Relaxed surfaces of Al2CoRu (Fm-3m)

Miller indices refer to the conventional cell with roughly a = 5.8 Å. A slab's termination, or an adsorbate's site, needn't be the most stable one. Unless it was free, the lattice is the bulk crystal's, which may come from another functional.

A (110) slab (16 Al, 8 Co and 8 Ru atoms), relaxed in RPBE:
32
Lattice="7.2365 0 0 2.4122 6.8226 0 0 0 20.687" pbc="T T F"
Al 4.832 0.858 7.194
Ru 2.412 1.706 7.211
Al 7.229 2.553 7.194
Al 2.42 4.269 7.194
Ru 7.236 5.117 7.211
Al 4.817 5.965 7.194
Co 0 0 7.293
Co 4.824 3.411 7.293
Co 3.618 0 9.319
Al 1.222 0.864 9.292
Ru 6.03 1.706 9.314
Al 3.602 2.547 9.292
Co 1.206 3.411 9.319
Al 6.047 4.276 9.292
Ru 3.618 5.117 9.314
Al 8.426 5.958 9.292
Co 0 0 11.368
Al 4.841 0.864 11.395
Ru 2.412 1.706 11.373
Al 7.22 2.547 11.395
Co 4.824 3.411 11.368
Al 2.428 4.276 11.395
Ru 7.236 5.117 11.373
Al 4.808 5.958 11.395
Co 3.618 0 13.394
Co 1.206 3.411 13.394
Al 1.214 0.858 13.493
Ru 6.03 1.706 13.476
Al 3.611 2.553 13.493
Al 6.038 4.269 13.493
Ru 3.618 5.117 13.476
Al 8.435 5.965 13.493

A (110) slab with H added as an adsorbate (16 Al, 8 Co, 1 H and 8 Ru atoms), relaxed in RPBE with the first 16 atoms held:
33
Lattice="2.4122 6.8226 0 -7.2365 0 0 0 0 20.687" pbc="T T F"
Al -2.404 0.858 5.944
Al -0.008 2.553 5.944
Al -4.817 4.269 5.944
Al -2.42 5.965 5.944
Co 0 0 6.043
Ru -4.824 1.706 5.961
Co -2.412 3.411 6.043
Ru 0 5.117 5.961
Al -6.014 0.864 8.042
Al -3.635 2.547 8.042
Al -1.19 4.276 8.042
Al 1.19 5.958 8.042
Co -3.618 0 8.069
Ru -1.206 1.706 8.064
Co 1.206 3.411 8.069
Ru -3.618 5.117 8.064
Co -7.235 0 10.12
Al -2.395 0.865 10.139
Ru -4.831 1.703 10.119
Al -0.02 2.547 10.149
Co -2.415 3.411 10.116
Al -4.82 4.267 10.135
Ru -0.002 5.113 10.118
Al -2.427 5.957 10.146
Co -3.592 0.021 12.136
Al -5.997 0.819 12.223
Al -3.63 2.537 12.244
Co 1.195 3.405 12.18
Al -1.224 4.3 12.222
Ru -3.648 5.093 12.213
Al 1.189 5.969 12.241
Ru -1.189 1.721 12.264
H 0.257 2.374 13.156

A (110) slab with H added as an adsorbate (16 Al, 8 Co, 1 H and 8 Ru atoms), relaxed in RPBE with the first 16 atoms held:
33
Lattice="2.4122 6.8226 0 -7.2365 0 0 0 0 20.687" pbc="T T F"
Al -2.405 0.858 5.944
Al -0.008 2.553 5.944
Al -4.817 4.27 5.944
Al -2.42 5.964 5.944
Co 0 0 6.043
Ru -4.824 1.706 5.961
Co -2.412 3.411 6.043
Ru 0 5.117 5.961
Al -6.014 0.864 8.042
Al -3.635 2.547 8.042
Al -1.19 4.276 8.042
Al 1.19 5.958 8.042
Co -3.618 0 8.069
Ru -1.206 1.706 8.064
Co 1.206 3.411 8.069
Ru -3.618 5.117 8.064
Co -7.233 0.004 10.116
Ru -4.827 1.709 10.119
Al -0.016 2.553 10.135
Co -2.417 3.41 10.116
Al -4.814 4.278 10.135
Ru -0.008 5.128 10.129
Al -2.395 0.865 10.155
Al -2.43 5.957 10.155
Co -6.028 3.408 12.118
Co -3.618 0 12.168
Ru -1.156 1.704 12.219
Al -1.209 4.269 12.235
Ru -3.634 5.07 12.219
Al 1.202 5.974 12.235
Al -5.977 0.833 12.259
Al -3.617 2.502 12.259
H -4.184 0.8 13.381
